Relaxed structures from a DFT study of the Si vacancy at the Si core of the basal 90° Shockley partial in SiC (P63mc)

They can include metastable forms and reference structures, such as a clean host or a free molecule. Learned potentials proposed many of the starting structures, and made any amorphous part.

The defect in the dipole's cell (C448Si447, charge +1, net moment 1 μB), relaxed in r2SCAN:
895
Lattice="19.5527 -20.1928 -1.5565 17.7566 20.1928 1.5522 0 0 12.3107" pbc="T T T"
Si 8.977 -2.387 -0.186
C 8.892 -5.504 -0.062
C 17.565 -17.967 -0.007
Si 19.36 -17.342 -0.004
C 19.446 -15.45 -0.007
Si 15.93 -14.797 -0.003
Si 21.237 -14.823 -0.01
C 15.965 -12.908 -0.006
C 21.28 -12.92 -0.014
Si 14.2 -12.282 -0.006
Si 19.508 -12.288 -0.011
Si 24.851 -12.31 -0.022
C 14.202 -10.408 -0.01
C 19.521 -10.394 -0.012
C 24.866 -10.395 -0.019
Si 12.428 -9.794 -0.009
Si 17.742 -9.767 -0.011
Si 23.086 -9.752 -0.016
Si 28.434 -9.764 -0.02
C 12.413 -7.92 -0.017
C 17.725 -7.873 -0.012
C 23.084 -7.835 -0.017
C 28.444 -7.829 -0.016
Si 8.885 -7.353 -0.032
Si 14.173 -7.285 -0.012
Si 19.494 -7.239 -0.014
Si 24.866 -7.192 -0.018
Si 30.239 -7.213 -0.015
C 14.134 -5.407 -0.011
C 19.445 -5.348 -0.015
C 24.849 -5.263 -0.021
C 30.266 -5.287 -0.012
Si 10.647 -4.888 -0.019
Si 5.41 -4.811 -0.02
Si 15.879 -4.749 -0.01
Si 21.209 -4.701 -0.02
Si 32.09 -4.694 -0.009
Si 26.639 -4.612 0.002
C 10.656 -3.057 -0.011
C 5.49 -2.925 -0.018
C 15.78 -2.858 -0.005
C 21.102 -2.806 -0.026
C 32.167 -2.789 -0.009
C 26.622 -2.585 0.015
Si 13.993 -2.255 -0.001
Si 3.789 -2.237 0.012
Si 19.277 -2.197 -0.016
Si 24.694 -2.081 -0.034
Si 30.396 -2.114 -0.004
C 13.791 -0.367 0.023
C 19.079 -0.312 -0.012
C 35.997 -0.304 0.001
C 4.05 -0.345 0.073
Si 5.93 0.244 0.124
Si 11.995 0.228 0.069
C 27.465 2.164 0.184
C 27.086 0.776 0.853
Si 9.408 0.203 1.2
C 8.073 -3.027 1.362
Si 25.242 0.604 1.365
C 8.967 2.095 1.411
C 20.221 -17.98 1.538
Si 22.033 -17.362 1.539
C 22.113 -15.465 1.53
C 16.798 -15.435 1.534
Si 23.915 -14.851 1.521
Si 18.577 -14.809 1.531
C 13.323 -12.885 1.537
C 18.619 -12.913 1.528
C 23.951 -12.937 1.519
Si 16.853 -12.282 1.53
Si 22.176 -12.294 1.524
C 11.548 -10.413 1.532
C 16.859 -10.399 1.528
C 22.192 -10.39 1.523
C 27.539 -10.406 1.518
Si 9.772 -9.808 1.53
Si 15.083 -9.779 1.529
Si 20.409 -9.759 1.526
Si 25.761 -9.753 1.519
C 9.766 -7.944 1.515
C 15.065 -7.896 1.526
C 20.398 -7.857 1.525
C 25.766 -7.823 1.52
Si 11.531 -7.326 1.528
Si 16.827 -7.257 1.527
Si 22.174 -7.218 1.523
Si 27.549 -7.183 1.523
C 6.258 -5.455 1.517
C 11.512 -5.465 1.529
C 16.779 -5.371 1.527
C 22.135 -5.319 1.518
C 27.558 -5.244 1.527
Si 8.031 -4.877 1.458
Si 13.245 -4.788 1.528
Si 18.533 -4.725 1.524
Si 23.907 -4.657 1.515
Si 29.376 -4.631 1.533
C 2.886 -2.869 1.543
C 13.172 -2.898 1.538
C 18.423 -2.832 1.523
C 23.82 -2.754 1.495
C 29.432 -2.71 1.536
Si 6.373 -2.358 1.527
Si 11.399 -2.312 1.524
Si 16.618 -2.217 1.534
Si 21.969 -2.167 1.508
Si 33.119 -2.175 1.535
C 21.763 -0.283 1.492
C 33.344 -0.284 1.513
Si 19.931 0.334 1.518
Si 35.15 0.336 1.533
Si 29.875 0.421 1.531
C 14.387 2.177 1.546
C 19.737 2.222 1.533
C 24.907 2.41 1.548
Si 5.177 2.797 1.545
Si 10.754 2.756 1.513
Si 16.158 2.821 1.54
Si 21.476 2.871 1.534
C 5.244 4.698 1.535
C 10.687 4.659 1.528
C 16.07 4.712 1.539
C 21.398 4.753 1.544
Si 7.053 5.307 1.507
Si 12.47 5.314 1.536
Si 17.839 5.356 1.54
C 7.075 7.231 1.524
C 12.443 7.226 1.538
C 17.798 7.252 1.542
Si 10.654 7.851 1.535
Si 16.013 7.869 1.541
Si 21.34 7.892 1.547
C 10.658 9.772 1.539
C 16.007 9.765 1.543
C 21.329 9.768 1.544
C 26.644 9.775 1.545
Si 14.23 10.4 1.542
Si 19.558 10.398 1.544
Si 24.868 10.385 1.544
C 14.252 12.308 1.545
C 19.572 12.289 1.545
C 24.867 12.252 1.538
Si 16.042 12.929 1.546
Si 21.348 12.901 1.543
C 16.095 14.824 1.55
C 21.389 14.782 1.544
Si 27.646 -1.999 1.571
C 11.159 -0.422 1.59
C 1.336 -0.316 1.555
C 16.405 -0.332 1.55
Si 3.147 0.303 1.57
Si 14.578 0.284 1.578
C 3.346 2.195 1.553
C 30.078 2.292 1.59
Si 31.849 2.894 1.561
C 26.662 4.845 1.594
C 31.912 4.775 1.556
Si 23.144 5.414 1.557
Si 28.419 5.452 1.567
C 23.118 7.289 1.553
C 28.424 7.316 1.553
Si 26.65 7.916 1.558
Si 17.893 15.45 1.551
C 18.001 17.347 1.558
Si 16.253 17.994 1.556
C 28.026 -0.078 1.665
Si 26.655 2.993 1.653
C 6.744 -0.522 1.759
C 8.278 -0.526 2.471
Si 8.81 -2.358 2.905
C 24.491 -0.205 2.946
Si 8.884 -7.34 3.049
C 8.881 -5.48 3.021
Si 10.621 -4.833 3.05
C 21.102 -2.807 3.046
C 26.586 -2.664 3.043
Si 24.708 -2.095 3.017
C 30.775 -0.245 3.018
Si 22.601 0.375 3.019
Si 7.94 2.718 2.971
C 7.952 4.642 3.024
C 17.562 -17.965 3.075
Si 19.357 -17.341 3.075
C 19.444 -15.448 3.071
Si 15.944 -14.783 3.075
Si 21.235 -14.822 3.068
C 15.973 -12.899 3.072
C 21.279 -12.919 3.064
Si 14.206 -12.278 3.076
Si 19.507 -12.287 3.067
Si 24.853 -12.311 3.055
C 14.206 -10.406 3.071
C 19.52 -10.394 3.066
C 24.867 -10.396 3.058
Si 12.431 -9.797 3.07
Si 17.741 -9.767 3.068
Si 23.085 -9.753 3.062
Si 28.433 -9.759 3.058
C 12.42 -7.929 3.062
C 17.724 -7.873 3.066
C 23.081 -7.839 3.061
C 28.441 -7.822 3.063
Si 14.175 -7.286 3.064
Si 19.493 -7.239 3.064
Si 24.861 -7.192 3.059
Si 30.235 -7.202 3.068
C 14.138 -5.408 3.063
C 19.445 -5.348 3.062
C 24.841 -5.275 3.052
C 30.259 -5.278 3.075
Si 5.41 -4.817 3.067
Si 15.879 -4.747 3.066
Si 21.209 -4.701 3.056
Si 32.087 -4.695 3.072
Si 26.627 -4.602 3.058
C 5.495 -2.939 3.074
C 10.578 -2.937 3.055
C 15.778 -2.854 3.071
C 32.174 -2.8 3.079
Si 3.784 -2.247 3.083
Si 13.985 -2.249 3.081
Si 19.279 -2.197 3.058
Si 30.407 -2.105 3.079
C 13.707 -0.367 3.135
C 3.968 -0.348 3.113
C 19.075 -0.312 3.051
C 35.987 -0.302 3.084
Si 5.763 0.24 3.148
Si 0.495 0.322 3.099
Si 17.263 0.312 3.073
Si 32.536 0.361 3.058
C 6.064 2.132 3.068
C 11.665 2.119 3.084
C 17.078 2.204 3.075
C 22.36 2.253 3.075
C 32.698 2.252 3.09
Si 13.456 2.781 3.086
Si 18.831 2.845 3.071
Si 24.07 2.94 3.102
Si 34.475 2.869 3.086
Si 29.274 3.009 3.123
C 13.378 4.68 3.077
C 18.743 4.731 3.077
C 24.028 4.807 3.107
C 29.296 4.854 3.102
Si 9.757 5.277 3.062
Si 15.158 5.334 3.079
Si 20.5 5.378 3.081
Si 31.066 5.437 3.095
Si 25.778 5.45 3.125
C 9.757 7.208 3.072
C 15.122 7.238 3.08
C 20.463 7.265 3.084
C 25.768 7.314 3.102
Si 7.977 7.862 3.066
Si 13.333 7.858 3.079
Si 18.683 7.88 3.081
Si 23.993 7.909 3.092
Si 29.308 7.917 3.092
C 13.332 9.767 3.081
C 18.672 9.767 3.082
C 23.983 9.773 3.084
Si 11.554 10.416 3.079
Si 16.899 10.399 3.082
Si 22.211 10.394 3.083
C 11.57 12.342 3.083
C 16.919 12.298 3.084
C 22.217 12.273 3.082
Si 13.37 12.948 3.083
Si 18.701 12.919 3.085
Si 23.992 12.87 3.076
C 18.753 14.809 3.088
C 13.413 14.85 3.087
Si 20.539 15.429 3.086
Si 15.225 15.466 3.089
C 15.326 17.365 3.093
Si 18.909 17.98 3.098
Si 11.825 0.219 3.185
C 27.526 2.402 3.2
Si 27.874 0.598 3.496
Si 8.34 0.213 4.293
C 8.059 -3.007 4.496
C 21.72 -0.285 4.548
Si 29.961 0.542 4.5
C 8.795 2.081 4.502
C 20.218 -17.978 4.614
Si 22.029 -17.359 4.614
C 22.112 -15.463 4.605
C 16.795 -15.437 4.615
Si 18.576 -14.81 4.612
Si 23.914 -14.849 4.596
C 13.319 -12.893 4.615
C 18.619 -12.914 4.608
C 23.95 -12.937 4.595
Si 16.853 -12.283 4.611
Si 22.175 -12.295 4.601
C 11.549 -10.414 4.611
C 16.859 -10.399 4.609
C 22.191 -10.392 4.601
C 27.538 -10.407 4.593
Si 9.773 -9.81 4.606
Si 15.083 -9.777 4.609
Si 20.409 -9.76 4.604
Si 25.76 -9.753 4.597
C 9.767 -7.947 4.588
C 15.065 -7.893 4.606
C 20.397 -7.857 4.603
C 25.762 -7.825 4.598
Si 11.53 -7.324 4.592
Si 16.827 -7.256 4.605
Si 22.173 -7.219 4.6
Si 27.544 -7.176 4.602
C 6.258 -5.461 4.599
C 11.511 -5.46 4.582
C 16.779 -5.37 4.605
C 22.134 -5.318 4.596
C 27.536 -5.238 4.608
Si 8.023 -4.868 4.557
Si 13.252 -4.8 4.602
Si 18.533 -4.724 4.601
Si 23.909 -4.659 4.588
Si 29.339 -4.604 4.604
C 2.888 -2.864 4.623
C 13.187 -2.919 4.61
C 18.425 -2.831 4.6
C 23.824 -2.753 4.569
C 29.335 -2.631 4.605
Si 11.419 -2.366 4.624
Si 6.377 -2.298 4.61
Si 16.621 -2.217 4.608
Si 21.964 -2.164 4.582
Si 33.122 -2.175 4.612
C 1.349 -0.316 4.647
C 16.421 -0.331 4.613
C 33.332 -0.282 4.617
Si 14.605 0.286 4.634
Si 19.91 0.332 4.583
Si 35.141 0.338 4.624
Si 25.129 0.4 4.583
C 3.36 2.19 4.637
C 14.403 2.179 4.618
C 19.725 2.222 4.608
C 24.956 2.295 4.635
C 30.136 2.39 4.645
Si 10.684 2.683 4.597
Si 5.197 2.782 4.629
Si 16.166 2.824 4.615
Si 21.463 2.87 4.61
Si 31.886 2.936 4.633
C 10.654 4.619 4.608
C 5.251 4.688 4.615
C 16.074 4.713 4.616
C 21.393 4.755 4.62
C 31.935 4.806 4.631
Si 7.061 5.293 4.586
Si 12.452 5.294 4.613
Si 17.841 5.357 4.617
Si 23.138 5.424 4.632
Si 28.421 5.452 4.649
C 7.078 7.223 4.601
C 12.435 7.215 4.615
C 17.8 7.252 4.62
C 23.114 7.295 4.63
C 28.424 7.317 4.635
Si 10.651 7.853 4.611
Si 16.014 7.87 4.618
Si 21.338 7.895 4.624
Si 26.65 7.915 4.639
C 10.656 9.774 4.615
C 16.007 9.765 4.62
C 21.327 9.77 4.622
C 26.643 9.774 4.623
Si 14.231 10.403 4.619
Si 19.557 10.399 4.622
Si 24.868 10.387 4.622
C 14.252 12.311 4.621
C 19.571 12.288 4.623
C 24.868 12.256 4.615
Si 16.042 12.93 4.623
Si 21.347 12.9 4.622
C 16.095 14.825 4.626
C 21.389 14.781 4.623
Si 17.892 15.452 4.628
C 18 17.35 4.635
Si 16.25 17.995 4.634
Si 27.386 -2.059 4.656
C 6.593 -0.402 4.689
Si 3.173 0.299 4.67
Si 26.661 2.992 4.709
C 26.657 4.845 4.672
C 11.03 -0.535 4.834
C 26.892 -0.232 4.815
C 9.486 -0.555 5.511
Si 8.977 -2.387 5.97
Si 21.236 -14.824 6.147
C 15.964 -12.91 6.149
C 21.279 -12.921 6.142
Si 19.507 -12.289 6.146
Si 24.851 -12.31 6.133
C 14.203 -10.407 6.149
C 19.52 -10.396 6.144
C 24.865 -10.396 6.136
Si 12.428 -9.794 6.148
Si 17.741 -9.767 6.146
Si 23.083 -9.755 6.139
Si 28.433 -9.763 6.133
C 12.414 -7.92 6.14
C 17.724 -7.873 6.144
C 23.078 -7.842 6.139
C 28.442 -7.83 6.136
Si 8.885 -7.353 6.124
Si 14.173 -7.285 6.145
Si 19.493 -7.239 6.142
Si 24.858 -7.197 6.136
Si 30.236 -7.21 6.131
C 8.892 -5.505 6.094
C 14.135 -5.407 6.145
C 19.444 -5.348 6.14
C 24.832 -5.282 6.137
C 30.261 -5.292 6.127
Si 10.647 -4.888 6.136
Si 5.409 -4.811 6.136
Si 15.88 -4.748 6.145
Si 21.208 -4.702 6.134
Si 32.082 -4.693 6.141
C 10.656 -3.057 6.145
C 5.489 -2.925 6.138
C 15.783 -2.857 6.149
C 21.101 -2.805 6.127
C 32.158 -2.787 6.14
Si 19.276 -2.194 6.138
Si 24.646 -2.11 6.144
Si 30.374 -2.111 6.127
C 19.073 -0.31 6.137
C 24.231 -0.259 6.074
C 30.613 -0.22 6.11
Si 22.491 0.357 6.109
Si 32.473 0.371 6.143
C 11.692 2.12 6.139
C 22.343 2.25 6.145
Si 7.951 2.722 6.09
Si 13.469 2.793 6.149
C 7.956 4.645 6.124
Si 9.758 5.281 6.142
C 9.757 7.21 6.149
Si 7.976 7.862 6.143
C 17.56 -17.968 6.154
Si 19.357 -17.343 6.154
C 19.444 -15.45 6.151
Si 15.928 -14.8 6.153
Si 14.2 -12.281 6.152
Si 26.618 -4.621 6.166
C 26.565 -2.69 6.224
Si 13.995 -2.255 6.154
Si 3.789 -2.237 6.168
C 13.794 -0.367 6.178
C 4.05 -0.344 6.229
C 35.988 -0.303 6.16
Si 11.997 0.228 6.224
Si 0.486 0.323 6.174
Si 17.253 0.312 6.156
C 6.095 2.141 6.184
C 17.072 2.204 6.156
C 32.685 2.252 6.172
Si 18.827 2.843 6.152
Si 24.057 2.944 6.152
Si 29.259 2.948 6.196
Si 34.47 2.866 6.169
C 13.383 4.687 6.152
C 18.742 4.73 6.156
C 24.023 4.809 6.165
C 29.286 4.817 6.185
Si 15.161 5.337 6.154
Si 20.499 5.377 6.159
Si 25.777 5.445 6.202
Si 31.057 5.423 6.172
C 15.124 7.24 6.156
C 20.463 7.265 6.162
C 25.768 7.309 6.183
Si 13.334 7.858 6.153
Si 18.683 7.88 6.16
Si 23.993 7.908 6.17
Si 29.308 7.917 6.171
C 13.333 9.765 6.155
C 18.672 9.766 6.16
C 23.984 9.772 6.161
Si 11.556 10.413 6.153
Si 16.899 10.399 6.159
Si 22.211 10.393 6.161
C 11.573 12.334 6.155
C 16.919 12.298 6.161
C 22.218 12.272 6.159
Si 13.37 12.947 6.16
Si 18.701 12.92 6.162
Si 23.992 12.867 6.155
C 13.416 14.848 6.164
C 18.753 14.81 6.165
Si 20.54 15.432 6.165
Si 15.225 15.466 6.166
C 15.328 17.365 6.171
Si 18.91 17.981 6.178
Si 5.93 0.244 6.279
C 27.506 2.355 6.254
Si 27.15 0.543 6.53
Si 9.409 0.203 7.356
C 8.073 -3.028 7.517
Si 25.058 0.546 7.527
Si 8.031 -4.877 7.614
C 8.968 2.095 7.567
C 20.22 -17.981 7.694
Si 22.032 -17.363 7.695
C 22.113 -15.466 7.686
C 16.79 -15.44 7.692
Si 23.915 -14.851 7.677
Si 18.573 -14.811 7.688
C 13.317 -12.898 7.692
C 18.616 -12.915 7.685
C 23.951 -12.938 7.674
Si 16.849 -12.287 7.687
Si 22.175 -12.295 7.68
C 11.548 -10.418 7.689
C 16.858 -10.402 7.685
C 22.191 -10.393 7.679
C 27.539 -10.408 7.672
Si 9.773 -9.81 7.686
Si 15.083 -9.781 7.687
Si 20.408 -9.761 7.682
Si 25.76 -9.756 7.674
C 9.767 -7.945 7.67
C 15.066 -7.897 7.683
C 20.395 -7.86 7.681
C 25.763 -7.83 7.675
Si 11.532 -7.327 7.684
Si 16.827 -7.257 7.683
Si 22.169 -7.223 7.677
Si 27.55 -7.196 7.679
C 6.258 -5.455 7.673
C 11.513 -5.466 7.685
C 16.779 -5.371 7.683
C 22.126 -5.325 7.676
C 27.56 -5.268 7.686
Si 13.246 -4.788 7.683
Si 18.533 -4.724 7.68
Si 23.897 -4.672 7.672
Si 29.388 -4.666 7.677
C 2.885 -2.869 7.698
C 13.173 -2.897 7.693
C 18.425 -2.83 7.68
C 23.791 -2.775 7.674
C 29.454 -2.768 7.683
Si 6.373 -2.358 7.682
Si 11.4 -2.312 7.679
Si 16.619 -2.216 7.69
Si 21.946 -2.168 7.673
Si 33.114 -2.177 7.683
Si 27.668 -2.099 7.72
C 11.16 -0.422 7.745
C 1.335 -0.316 7.71
C 16.407 -0.33 7.708
C 21.7 -0.288 7.669
C 33.32 -0.283 7.681
Si 3.146 0.303 7.726
Si 14.58 0.284 7.734
Si 19.901 0.332 7.684
Si 35.138 0.336 7.695
Si 29.87 0.395 7.707
C 3.346 2.195 7.709
C 14.387 2.177 7.702
C 19.726 2.223 7.69
C 30.063 2.277 7.734
C 24.896 2.391 7.704
Si 5.177 2.797 7.7
Si 10.754 2.756 7.668
Si 16.158 2.821 7.696
Si 21.465 2.871 7.687
Si 31.839 2.888 7.713
C 5.244 4.698 7.69
C 10.688 4.659 7.683
C 16.07 4.712 7.695
C 21.395 4.754 7.7
C 31.909 4.771 7.71
Si 7.053 5.307 7.662
Si 12.47 5.314 7.692
Si 17.838 5.356 7.696
Si 23.142 5.415 7.708
Si 28.421 5.446 7.723
C 7.075 7.231 7.678
C 12.443 7.226 7.693
C 17.798 7.251 7.698
C 23.117 7.289 7.708
C 28.423 7.311 7.711
Si 10.654 7.851 7.689
Si 16.013 7.869 7.696
Si 21.34 7.892 7.702
Si 26.65 7.911 7.718
C 10.658 9.772 7.692
C 16.007 9.765 7.698
C 21.328 9.768 7.7
C 26.644 9.772 7.702
Si 14.23 10.4 7.696
Si 19.558 10.398 7.699
Si 24.868 10.384 7.7
C 14.252 12.308 7.698
C 19.572 12.289 7.7
C 24.868 12.251 7.693
Si 16.041 12.929 7.7
Si 21.348 12.9 7.699
C 16.095 14.824 7.704
C 21.389 14.782 7.7
Si 17.892 15.451 7.705
C 17.999 17.348 7.713
Si 16.251 17.995 7.71
Si 26.649 2.976 7.786
C 26.661 4.832 7.756
C 6.745 -0.522 7.914
C 28.101 -0.253 7.908
C 8.278 -0.526 8.626
Si 8.81 -2.358 9.06
C 24.408 -0.231 9.122
Si 7.94 2.718 9.126
C 17.557 -17.968 9.23
Si 19.355 -17.343 9.23
C 19.442 -15.45 9.226
Si 15.929 -14.797 9.232
Si 21.234 -14.823 9.223
C 15.965 -12.91 9.228
C 21.278 -12.92 9.22
Si 14.198 -12.289 9.231
Si 19.506 -12.289 9.223
Si 24.853 -12.313 9.211
C 14.203 -10.414 9.227
C 19.52 -10.396 9.222
C 24.867 -10.397 9.214
Si 12.431 -9.8 9.225
Si 17.741 -9.769 9.223
Si 23.085 -9.755 9.217
Si 28.434 -9.766 9.213
C 12.42 -7.931 9.217
C 17.723 -7.875 9.222
C 23.081 -7.84 9.216
C 28.444 -7.833 9.219
Si 8.884 -7.341 9.203
Si 14.175 -7.286 9.22
Si 19.492 -7.241 9.22
Si 24.861 -7.201 9.213
Si 30.241 -7.221 9.221
C 8.881 -5.48 9.176
C 14.138 -5.408 9.218
C 19.443 -5.349 9.219
C 24.84 -5.28 9.212
C 30.272 -5.304 9.226
Si 5.41 -4.817 9.222
Si 10.621 -4.833 9.205
Si 15.879 -4.747 9.222
Si 21.206 -4.704 9.215
Si 32.096 -4.704 9.225
Si 26.63 -4.644 9.211
C 5.495 -2.939 9.229
C 10.578 -2.938 9.21
C 15.778 -2.853 9.227
C 21.094 -2.81 9.215
C 32.183 -2.806 9.232
C 26.603 -2.668 9.215
Si 3.784 -2.247 9.237
Si 13.985 -2.249 9.237
Si 19.273 -2.197 9.221
Si 24.681 -2.105 9.184
Si 30.424 -2.131 9.209
C 19.07 -0.312 9.225
C 30.727 -0.255 9.219
C 35.986 -0.303 9.238
Si 17.261 0.312 9.238
Si 22.559 0.367 9.186
Si 32.511 0.359 9.234
C 6.065 2.132 9.223
C 11.665 2.119 9.239
C 17.076 2.204 9.234
C 22.352 2.251 9.228
Si 13.456 2.781 9.242
Si 18.829 2.845 9.23
Si 34.463 2.865 9.245
Si 24.055 2.955 9.242
C 7.952 4.642 9.179
C 13.378 4.68 9.233
C 18.742 4.731 9.234
Si 9.758 5.277 9.217
Si 15.158 5.334 9.235
Si 20.499 5.378 9.237
Si 31.053 5.418 9.249
C 9.757 7.208 9.227
C 15.123 7.238 9.235
C 20.463 7.265 9.24
Si 7.977 7.861 9.221
Si 13.334 7.858 9.234
Si 18.682 7.88 9.237
Si 23.995 7.903 9.248
Si 29.306 7.91 9.249
C 13.333 9.765 9.235
C 18.672 9.767 9.237
C 23.985 9.769 9.239
Si 11.555 10.413 9.231
Si 16.899 10.399 9.237
Si 22.212 10.392 9.238
C 11.571 12.338 9.232
C 16.918 12.298 9.239
C 22.218 12.271 9.237
Si 13.369 12.947 9.235
Si 18.7 12.919 9.24
Si 23.992 12.869 9.231
C 13.413 14.849 9.237
C 18.752 14.809 9.243
Si 20.539 15.429 9.241
Si 15.224 15.466 9.241
C 15.323 17.366 9.246
C 13.708 -0.367 9.291
C 3.968 -0.349 9.267
Si 5.764 0.24 9.302
Si 11.826 0.219 9.34
Si 0.494 0.321 9.254
C 32.678 2.245 9.25
Si 29.249 2.958 9.272
C 24.023 4.814 9.259
C 29.283 4.817 9.259
Si 25.783 5.428 9.29
C 25.771 7.297 9.264
Si 18.908 17.98 9.252
C 27.507 2.323 9.354
Si 27.608 0.433 9.658
Si 8.34 0.213 10.448
Si 25.21 0.488 10.633
C 9.767 -7.947 10.742
Si 11.53 -7.325 10.747
C 11.511 -5.46 10.737
Si 8.023 -4.868 10.712
Si 23.911 -4.657 10.748
C 8.059 -3.007 10.651
C 23.831 -2.751 10.739
Si 21.965 -2.168 10.746
C 21.746 -0.287 10.734
Si 29.868 0.478 10.703
C 8.795 2.082 10.657
Si 7.061 5.293 10.741
C 20.22 -17.979 10.767
Si 22.03 -17.359 10.768
C 22.112 -15.464 10.76
C 16.791 -15.44 10.769
Si 18.574 -14.812 10.766
Si 23.914 -14.849 10.752
C 13.31 -12.91 10.771
C 18.617 -12.915 10.763
C 23.95 -12.937 10.75
Si 16.85 -12.286 10.765
Si 22.175 -12.294 10.757
C 11.548 -10.417 10.764
C 16.858 -10.401 10.763
C 22.192 -10.391 10.757
C 27.539 -10.409 10.75
Si 9.773 -9.81 10.76
Si 15.083 -9.779 10.763
Si 20.409 -9.76 10.759
Si 25.76 -9.756 10.753
C 15.065 -7.894 10.76
C 20.399 -7.857 10.758
C 25.764 -7.826 10.754
Si 16.826 -7.257 10.76
Si 22.175 -7.218 10.755
Si 27.549 -7.193 10.758
C 6.258 -5.461 10.754
C 16.778 -5.371 10.76
C 22.137 -5.318 10.753
C 27.551 -5.245 10.763
Si 13.252 -4.8 10.757
Si 18.532 -4.725 10.758
Si 29.374 -4.66 10.757
C 2.888 -2.864 10.778
C 13.187 -2.919 10.765
C 18.421 -2.832 10.76
C 29.401 -2.69 10.756
Si 11.419 -2.365 10.78
Si 6.377 -2.299 10.765
Si 27.556 -2.256 10.757
Si 16.618 -2.217 10.766
Si 33.126 -2.178 10.769
C 6.593 -0.402 10.844
C 1.351 -0.317 10.8
C 16.418 -0.331 10.774
C 33.335 -0.286 10.772
Si 3.175 0.298 10.825
Si 14.603 0.286 10.792
Si 19.919 0.333 10.756
Si 35.143 0.335 10.779
C 3.361 2.189 10.792
C 14.403 2.179 10.775
C 19.729 2.222 10.768
C 24.933 2.329 10.772
C 30.076 2.325 10.806
Si 10.684 2.683 10.752
Si 5.198 2.782 10.784
Si 16.166 2.824 10.772
Si 21.467 2.871 10.767
Si 31.848 2.905 10.791
C 10.654 4.619 10.763
C 5.252 4.688 10.77
C 16.074 4.714 10.772
C 21.394 4.755 10.777
C 26.667 4.793 10.845
C 31.911 4.779 10.788
Si 12.453 5.293 10.769
Si 17.841 5.358 10.773
Si 23.136 5.427 10.787
Si 28.418 5.426 10.808
C 7.078 7.223 10.756
C 12.436 7.214 10.77
C 17.8 7.252 10.775
C 23.113 7.296 10.785
C 28.423 7.298 10.791
Si 10.653 7.851 10.767
Si 16.014 7.87 10.774
Si 21.338 7.895 10.779
Si 26.652 7.91 10.794
C 10.658 9.772 10.77
C 16.007 9.765 10.775
C 21.327 9.77 10.777
C 26.644 9.77 10.778
Si 14.231 10.402 10.774
Si 19.557 10.399 10.777
Si 24.87 10.385 10.777
C 14.251 12.311 10.776
C 19.571 12.288 10.778
C 24.869 12.254 10.77
Si 16.042 12.93 10.777
Si 21.347 12.899 10.777
C 16.094 14.825 10.78
C 21.388 14.78 10.778
Si 17.892 15.452 10.783
C 17.999 17.35 10.79
Si 16.249 17.994 10.788
Si 26.663 2.92 10.894
C 11.029 -0.535 10.989
C 9.486 -0.555 11.666
C 24.439 -0.214 12.203
Si 7.951 2.722 12.245
C 30.62 -0.23 12.265
Si 0.49 0.323 12.327
Si 17.255 0.312 12.315
Si 22.588 0.372 12.256
Si 32.481 0.366 12.295
C 6.095 2.141 12.339
C 11.691 2.12 12.295
C 17.076 2.204 12.313
C 32.676 2.247 12.324
C 22.361 2.254 12.3
Si 13.468 2.793 12.305
Si 18.831 2.843 12.309
Si 34.465 2.864 12.322
Si 24.063 2.96 12.312
C 7.956 4.645 12.279
C 13.383 4.687 12.308
C 18.743 4.73 12.312
C 24.025 4.818 12.32
C 29.262 4.773 12.345
Si 9.758 5.281 12.297
Si 15.161 5.337 12.309
Si 20.5 5.377 12.316
Si 31.041 5.399 12.33
C 9.758 7.21 12.304
C 15.124 7.24 12.311
C 20.463 7.265 12.318
C 25.769 7.307 12.333
Si 7.977 7.861 12.299
Si 13.334 7.857 12.309
Si 18.682 7.88 12.315
Si 23.993 7.906 12.324
Si 29.305 7.913 12.324
C 13.334 9.764 12.311
C 18.672 9.767 12.315
C 23.984 9.771 12.317
Si 11.557 10.41 12.311
Si 16.899 10.399 12.315
Si 22.211 10.393 12.316
C 11.575 12.332 12.316
C 16.918 12.298 12.317
C 22.218 12.271 12.315
Si 13.372 12.945 12.317
Si 18.7 12.92 12.317
Si 23.993 12.867 12.31
C 13.418 14.846 12.321
C 18.753 14.81 12.32
Si 20.54 15.431 12.32
Si 15.227 15.465 12.322
C 15.33 17.363 12.328
Si 18.911 17.98 12.332
Si 29.218 2.885 12.377
Si 25.782 5.442 12.357
